Tetragonal K2SeI4 from first principles

The starting structure is a guess, made by putting other elements into a known structure and scaling its cell.

Method
r2SCAN: meta-GGA DFT (our DFT code), gave the structure
HSE06: hybrid DFT (PySCF), at the r2SCAN geometry
PBEsol: plane-wave DFT (our DFT code), relaxed for itself
r2SCAN+SOC: meta-GGA DFT (our DFT code), relaxed for itself

Computing times, on virtual CPUs of a shared AMD EPYC server
Method | k-points | One run
r2SCAN (our DFT code) | 4×4×4 | 33 s on 1 CPU
PBEsol (our DFT code) | 4×4×4 | 20 s on 1 CPU
r2SCAN-L (VASP) | 4×4×4 | not given
r2SCAN+SOC (our DFT code) | 4×4×4 | 37 s on 4 CPUs
HSE06 (PySCF) | 2×2×2 | not given
DD-r2SCANH (our DFT code) | 2×2×2 | 48 s on 1 CPU
One run is the wall time to compute the 7-atom cell from scratch, at fixed geometry with those k-points, plus any analysis of its bands, orbitals and charges, which differs between methods. One run of DD-r2SCANH (our DFT code) leaves out the run for its permittivity.

The formation energy's elemental references include the I2 molecule.

Structure
The crystal is tetragonal (I4/mmm). Its primitive cell in POSCAR format:
K2SeI4
1.0
4.5878 0 5.7709
4.5878 0 -5.7709
-4.5878 5.7709 0
K Se I
2 1 4
Direct
0.75 0.25 0.5
0.25 0.75 0.5
0 0 0
0.2446 0.2446 0.4891
0.7554 0.7554 0.5109
0.2446 0.7554 0
0.7554 0.2446 0

K has 8 I at 3.69 Å; Se has 4 I at 2.82 Å.

Properties
Property | Method and value
Band gap (eV) | r2SCAN gives 1.64, HSE06 gives 2.17, PBEsol gives 1.36, r2SCAN+SOC gives 1.61
Formation energy (eV/atom) | r2SCAN gives −1.086, PBEsol gives −1.010, r2SCAN+SOC gives −1.078
Volume per atom (Å³) | r2SCAN gives 43.65, PBEsol gives 41.62, r2SCAN+SOC gives 43.70
Mean static permittivity | r2SCAN gives 8.1, PBEsol gives 8.7
Bulk modulus (GPa) | PBEsol gives 10
Harmonic-mean electron mass (m_e) | r2SCAN gives 0.488, PBEsol gives 0.424, r2SCAN+SOC gives 0.493

In r2SCAN the gap is indirect; the valence edge is mainly Se p and I p; the conduction edge is mainly Se p and I p. The hybrid DD-r2SCANH in our DFT code disagrees on the band gap, giving 3.11 eV.

Stability
At 0 K, r2SCAN finds no imaginary vibration at the zone centre.